Relaxed structures: Pbca ZnSb(010) on Fm-3m CaSe(100)

2 cells of ZnSb(010) on 6 of CaSe(100), with [001] along [011]; the film is strained by +3.4% and +1.4% in the plane and −1.4% along its normal. The learned potential PET-MAD placed the film on the substrate, for up to three pairs of terminations. DFT then relaxed up to 6 Å on each side of the interface, with the rest of the substrate held and the rest of the film rigid, and the same atoms of each slab alone.

The interface (42 Ca, 48 Sb, 42 Se and 48 Zn atoms), relaxed in r2SCAN+rVV10:
180
Lattice="8.3727 0 0 0 12.5591 0 0 0 56" pbc="T T F"
Se 2.094 2.092 7.353
Se 6.28 2.092 7.353
Se 2.094 6.279 7.353
Se 6.28 6.279 7.353
Se 2.094 10.465 7.353
Se 6.28 10.465 7.353
Ca 0.001 -0.001 7.465
Ca 4.187 -0.001 7.465
Ca 0.001 4.185 7.465
Ca 4.187 4.185 7.465
Ca 0.001 8.372 7.465
Ca 4.187 8.372 7.465
Ca 2.094 2.093 10.319
Ca 6.28 2.093 10.319
Ca 2.094 6.279 10.319
Ca 6.28 6.279 10.319
Ca 2.094 10.466 10.319
Ca 6.28 10.466 10.319
Se 4.185 -0.001 10.36
Se 8.371 -0.001 10.36
Se 4.185 4.186 10.36
Se 8.371 4.186 10.36
Se 4.185 8.372 10.36
Se 8.371 8.372 10.36
Ca 0 0 13.298
Ca 4.186 0 13.298
Se 2.093 2.093 13.298
Se 6.279 2.093 13.298
Ca 0 4.186 13.298
Ca 4.186 4.186 13.298
Se 2.093 6.279 13.298
Se 6.279 6.279 13.298
Ca 0 8.373 13.298
Ca 4.186 8.373 13.298
Se 2.093 10.466 13.298
Se 6.279 10.466 13.298
Se 0 0 16.258
Se 4.186 0 16.258
Ca 2.093 2.093 16.258
Ca 6.279 2.093 16.258
Se 0 4.186 16.258
Se 4.186 4.186 16.258
Ca 2.093 6.279 16.258
Ca 6.279 6.279 16.258
Se 0 8.373 16.258
Se 4.186 8.373 16.258
Ca 2.093 10.466 16.258
Ca 6.279 10.466 16.258
Ca 0 0 19.218
Ca 4.186 0 19.218
Se 2.093 2.093 19.218
Se 6.279 2.093 19.218
Ca 0 4.186 19.218
Ca 4.186 4.186 19.218
Se 2.093 6.279 19.218
Se 6.279 6.279 19.218
Ca 0 8.373 19.218
Ca 4.186 8.373 19.218
Se 2.093 10.466 19.218
Se 6.279 10.466 19.218
Ca 6.287 2.082 22.141
Se 0.029 4.181 22.138
Ca 6.279 6.28 22.133
Se 4.143 8.355 22.13
Ca 6.272 10.467 22.128
Se 4.157 0.012 22.197
Ca 2.094 2.088 22.188
Se 4.152 4.184 22.212
Ca 2.072 6.276 22.186
Se 0.03 8.384 22.2
Ca 2.109 10.468 22.211
Se 0.041 12.544 22.212
Se 6.202 10.424 24.933
Se 6.353 2.098 24.964
Se 6.273 6.291 24.954
Ca 4.22 8.34 25.049
Ca 8.294 4.203 25.07
Ca 4.282 0.028 25.205
Ca 4.303 4.186 25.17
Ca 8.27 8.413 25.166
Ca 8.285 12.474 25.215
Se 2.075 2.113 25.362
Se 2.027 6.282 25.351
Se 2.156 10.454 25.436
Zn 2.441 2.417 27.838
Zn 1.247 6.146 27.82
Sb 7.274 4.814 28.029
Zn 2.846 9.874 27.964
Sb 4.973 1.599 28.074
Sb 4.942 8.071 28.098
Sb 7.329 11.256 28.162
Zn 0.837 0.327 28.955
Sb 0.644 9.292 29.318
Zn 4.867 4.043 29.425
Sb 3.294 6.218 29.427
Zn 7.3 7.183 29.386
Sb 0.563 3.093 29.533
Zn 5.17 10.306 29.542
Sb 3.3 12.378 29.525
Zn 6.966 1.101 29.758
Zn 2.973 7.364 31.816
Zn 0.964 10.416 31.762
Zn 3.003 1.087 31.904
Zn 0.931 4.274 31.899
Sb 7.346 6.246 31.937
Sb 4.949 3.089 31.952
Sb 4.96 9.364 32.009
Sb 7.349 12.474 32.069
Sb 0.759 1.73 33.246
Sb 3.153 4.857 33.235
Sb 0.759 8.009 33.246
Sb 3.153 11.136 33.235
Zn 5.13 0.589 33.375
Zn 7.172 3.728 33.391
Zn 5.13 6.868 33.375
Zn 7.172 10.007 33.391
Zn 0.948 0.585 35.649
Zn 2.989 3.725 35.634
Zn 0.948 6.865 35.649
Zn 2.989 10.004 35.634
Sb 4.947 1.728 35.782
Sb 7.342 4.856 35.792
Sb 4.947 8.008 35.782
Sb 7.342 11.135 35.792
Sb 0.787 3.074 37.031
Sb 3.184 6.196 37.037
Sb 0.787 9.353 37.031
Sb 3.184 12.475 37.037
Zn 7.187 1.062 37.173
Zn 5.139 4.195 37.181
Zn 7.187 7.341 37.173
Zn 5.139 10.475 37.181
Zn 2.996 1.064 39.441
Zn 0.951 4.198 39.434
Zn 2.996 7.344 39.441
Zn 0.951 10.478 39.434
Sb 4.97 3.074 39.583
Sb 7.372 6.198 39.581
Sb 4.97 9.353 39.583
Sb 7.372 12.477 39.581
Sb 0.759 1.73 40.833
Sb 3.153 4.857 40.823
Sb 0.759 8.009 40.833
Sb 3.153 11.136 40.823
Zn 5.13 0.589 40.962
Zn 7.172 3.728 40.978
Zn 5.13 6.868 40.962
Zn 7.172 10.007 40.978
Zn 0.948 0.585 43.236
Zn 2.989 3.725 43.221
Zn 0.948 6.865 43.236
Zn 2.989 10.004 43.221
Sb 4.947 1.728 43.37
Sb 7.342 4.856 43.379
Sb 4.947 8.008 43.37
Sb 7.342 11.135 43.379
Sb 0.779 3.057 44.599
Sb 3.16 6.195 44.598
Sb 0.779 9.336 44.599
Sb 3.16 12.475 44.598
Zn 7.189 1.048 44.765
Zn 5.108 4.184 44.779
Zn 7.189 7.328 44.765
Zn 5.108 10.463 44.779
Zn 2.666 0.953 47.006
Zn 1.254 4.091 47.013
Zn 2.666 7.232 47.006
Zn 1.254 10.37 47.013
Sb 4.769 3.012 47.159
Sb 7.528 6.154 47.153
Sb 4.769 9.292 47.159
Sb 7.528 12.434 47.153
Zn 5.011 0.279 47.721
Zn 7.28 3.423 47.739
Zn 5.011 6.558 47.721
Zn 7.28 9.703 47.739
Sb 0.73 1.699 48.671
Sb 3.19 4.841 48.673
Sb 0.73 7.978 48.671
Sb 3.19 11.12 48.673

The strained slab of Pbca ZnSb(010) alone (48 Sb and 48 Zn atoms), relaxed in r2SCAN+rVV10:
96
Lattice="8.3727 0 0 0 12.5591 0 0 0 34.56" pbc="T T F"
Sb 4.904 1.709 6.896
Sb 7.409 4.851 6.893
Sb 4.904 7.989 6.896
Sb 7.409 11.131 6.893
Zn 0.832 0.323 7.826
Zn 3.109 3.466 7.823
Zn 0.833 6.602 7.825
Zn 3.11 9.747 7.824
Sb 0.606 3.032 8.412
Sb 3.334 6.174 8.421
Sb 0.607 9.312 8.412
Sb 3.334 12.453 8.421
Zn 6.833 0.928 8.549
Zn 5.481 4.07 8.546
Zn 6.833 7.208 8.549
Zn 5.483 10.347 8.547
Zn 3.015 1.056 10.818
Zn 0.926 4.191 10.806
Zn 3.015 7.335 10.818
Zn 0.926 10.471 10.805
Sb 4.976 3.084 10.978
Sb 7.353 6.221 10.98
Sb 4.976 9.363 10.979
Sb 7.353 12.5 10.98
Sb 0.772 1.732 12.219
Sb 3.166 4.859 12.209
Sb 0.772 8.012 12.219
Sb 3.166 11.139 12.209
Zn 5.143 0.591 12.348
Zn 5.143 6.871 12.348
Zn 7.184 3.73 12.364
Zn 7.184 10.009 12.364
Zn 0.96 0.588 14.623
Zn 3.002 3.727 14.607
Zn 0.96 6.867 14.623
Zn 3.002 10.007 14.607
Sb 4.959 1.73 14.756
Sb 7.354 4.858 14.765
Sb 4.959 8.01 14.756
Sb 7.354 11.138 14.765
Sb 0.8 3.076 16.004
Sb 3.197 6.198 16.011
Sb 0.8 9.355 16.004
Sb 3.197 12.478 16.011
Zn 7.199 1.064 16.146
Zn 7.199 7.344 16.146
Zn 5.151 4.197 16.155
Zn 5.151 10.477 16.155
Zn 3.008 1.066 18.415
Zn 0.964 4.2 18.407
Zn 3.008 7.346 18.415
Zn 0.964 10.48 18.407
Sb 4.982 3.076 18.557
Sb 7.384 6.2 18.555
Sb 4.982 9.356 18.557
Sb 7.384 12.48 18.555
Sb 0.772 1.732 19.807
Sb 3.166 4.859 19.796
Sb 0.772 8.012 19.807
Sb 3.166 11.139 19.796
Zn 5.143 0.591 19.936
Zn 5.143 6.871 19.936
Zn 7.184 3.73 19.951
Zn 7.184 10.009 19.951
Zn 0.96 0.588 22.21
Zn 3.002 3.727 22.194
Zn 0.96 6.867 22.21
Zn 3.002 10.007 22.194
Sb 4.959 1.73 22.343
Sb 4.959 8.01 22.343
Sb 7.354 4.858 22.352
Sb 7.354 11.138 22.352
Sb 0.791 3.059 23.573
Sb 3.173 6.198 23.572
Sb 0.791 9.339 23.573
Sb 3.173 12.477 23.572
Zn 7.202 1.051 23.739
Zn 7.202 7.33 23.739
Zn 5.121 4.186 23.752
Zn 5.121 10.466 23.752
Zn 2.678 0.955 25.979
Zn 1.267 4.093 25.986
Zn 2.678 7.235 25.979
Zn 1.267 10.373 25.986
Sb 4.782 3.015 26.133
Sb 7.54 6.157 26.126
Sb 4.782 9.294 26.133
Sb 7.54 12.436 26.126
Zn 5.023 0.281 26.694
Zn 7.292 3.426 26.712
Zn 5.023 6.561 26.694
Zn 7.292 9.705 26.712
Sb 0.742 1.701 27.645
Sb 3.203 4.843 27.646
Sb 0.742 7.981 27.645
Sb 3.203 11.123 27.646
